Relaxed surfaces of LiTb2Ni2 (P4/mbm)

Miller indices refer to the conventional cell with roughly a = 7.3 Å, c = 3.6 Å. A slab's termination, or an adsorbate's site, needn't be the most stable one. Unless it was free, the lattice is the bulk crystal's, which may come from another functional.

A (110) slab (4 Li, 8 Ni and 8 Tb atoms), relaxed in RPBE:
20
Lattice="3.7569 0 0 0 10.5142 0 0 0 25.8942" pbc="T T F"
Li 0 10.254 7.76
Tb 1.878 2.671 8.597
Ni 0 8.062 9.227
Ni 0 1.37 10.054
Tb 1.878 6.13 10.194
Ni 0 3.888 10.274
Tb 1.878 9.72 10.413
Ni 0 7.832 11.637
Tb 1.878 2.619 12.079
Li 0 5.286 12.82
Li 0 0.029 13.074
Tb 1.878 7.876 13.815
Ni 0 2.574 14.257
Tb 1.878 4.463 15.481
Ni 0 9.146 15.62
Tb 1.878 0.872 15.7
Ni 0 6.627 15.84
Ni 0 2.805 16.667
Tb 1.878 7.928 17.298
Li 0 4.997 18.134

A (110) slab with N added as an adsorbate (8 Li, 1 N, 16 Ni and 16 Tb atoms), relaxed in RPBE with the first 26 atoms held:
41
Lattice="7.5137 0 0 0 10.5142 0 0 0 25.8942" pbc="T T F"
Li 0 10.254 6.51
Li 3.757 10.254 6.51
Tb 1.878 2.671 7.347
Tb 5.635 2.671 7.347
Ni 0 8.062 7.977
Ni 3.757 8.062 7.977
Ni 0 1.37 8.804
Ni 3.757 1.37 8.804
Tb 1.878 6.13 8.944
Tb 5.635 6.13 8.944
Ni 0 3.888 9.024
Ni 3.757 3.888 9.024
Tb 1.878 9.72 9.163
Tb 5.635 9.72 9.163
Ni 0 7.832 10.387
Ni 3.757 7.832 10.387
Tb 1.878 2.619 10.829
Tb 5.635 2.619 10.829
Li 0 5.286 11.57
Li 3.757 5.286 11.57
Li 0 0.029 11.824
Li 3.757 0.029 11.824
Tb 1.878 7.876 12.565
Tb 5.635 7.876 12.565
Ni 0 2.574 13.007
Ni 3.757 2.574 13.007
Tb 1.882 4.483 14.176
Tb 5.631 4.483 14.176
Ni 0 9.227 14.242
Ni 3.757 9.149 14.329
Tb 1.873 0.886 14.443
Tb 5.64 0.886 14.443
Ni 0 6.57 14.528
Ni 3.757 6.707 14.612
Ni 0 2.837 15.393
Ni 3.757 2.843 15.408
Tb 1.803 7.98 16.214
Tb 5.711 7.98 16.214
N 0 6.854 16.537
Li 3.757 5.038 16.836
Li 0 4.993 16.923

A (110) slab with N added as an adsorbate (8 Li, 1 N, 16 Ni and 16 Tb atoms), relaxed in RPBE with the first 26 atoms held:
41
Lattice="7.5137 0 0 0 10.5142 0 0 0 25.8942" pbc="T T F"
Li 0 10.254 6.51
Li 3.757 10.254 6.51
Tb 1.878 2.671 7.347
Tb 5.635 2.671 7.347
Ni 0 8.062 7.977
Ni 3.757 8.062 7.977
Ni 0 1.37 8.804
Ni 3.757 1.37 8.804
Tb 1.878 6.13 8.944
Tb 5.635 6.13 8.944
Ni 0 3.888 9.024
Ni 3.757 3.888 9.024
Tb 1.878 9.72 9.163
Tb 5.635 9.72 9.163
Ni 0 7.832 10.387
Ni 3.757 7.832 10.387
Tb 1.878 2.619 10.829
Tb 5.635 2.619 10.829
Li 0 5.286 11.57
Li 3.757 5.286 11.57
Li 0 0.029 11.824
Li 3.757 0.029 11.824
Tb 1.878 7.876 12.565
Tb 5.635 7.876 12.565
Ni 0 2.574 13.007
Ni 3.757 2.574 13.007
Tb 5.635 4.485 14.18
Tb 1.878 4.504 14.263
Tb 5.635 0.914 14.426
Ni 3.839 9.177 14.39
Ni 7.432 9.177 14.39
Tb 1.878 1.008 14.503
N 1.878 9.283 14.466
Ni 3.842 6.595 14.617
Ni 7.429 6.595 14.617
Ni 3.844 2.866 15.434
Ni 7.426 2.866 15.434
Tb 1.878 7.773 16.092
Tb 5.635 7.975 16.09
Li 3.867 4.986 16.9
Li 7.404 4.986 16.9

A (110) slab with N added as an adsorbate (8 Li, 1 N, 16 Ni and 16 Tb atoms), relaxed in RPBE with the first 26 atoms held:
41
Lattice="7.5137 0 0 0 10.5142 0 0 0 25.8942" pbc="T T F"
Li 0 10.254 6.51
Li 3.757 10.254 6.51
Tb 1.878 2.671 7.347
Tb 5.635 2.671 7.347
Ni 0 8.062 7.977
Ni 3.757 8.062 7.977
Ni 0 1.37 8.804
Ni 3.757 1.37 8.804
Tb 1.878 6.13 8.944
Tb 5.635 6.13 8.944
Ni 0 3.888 9.024
Ni 3.757 3.888 9.024
Tb 1.878 9.72 9.163
Tb 5.635 9.72 9.163
Ni 0 7.832 10.387
Ni 3.757 7.832 10.387
Tb 1.878 2.619 10.829
Tb 5.635 2.619 10.829
Li 0 5.286 11.57
Li 3.757 5.286 11.57
Li 0 0.029 11.824
Li 3.757 0.029 11.824
Tb 1.878 7.876 12.565
Tb 5.635 7.876 12.565
Ni 0 2.574 13.007
Ni 3.757 2.574 13.007
Ni 0.001 9.225 13.955
Tb 1.908 4.536 14.19
Tb 5.606 4.537 14.188
Ni 3.758 9.242 14.405
Ni 0 6.691 14.508
Ni 3.758 6.798 14.62
Tb 1.736 0.908 14.674
Tb 5.778 0.907 14.672
Ni 3.76 2.894 15.404
Ni 7.512 3.061 15.409
N 0.002 9.948 15.775
Tb 1.69 8.293 16.058
Tb 5.826 8.295 16.058
Li 3.759 5.181 16.843
Li 0 5.287 16.826
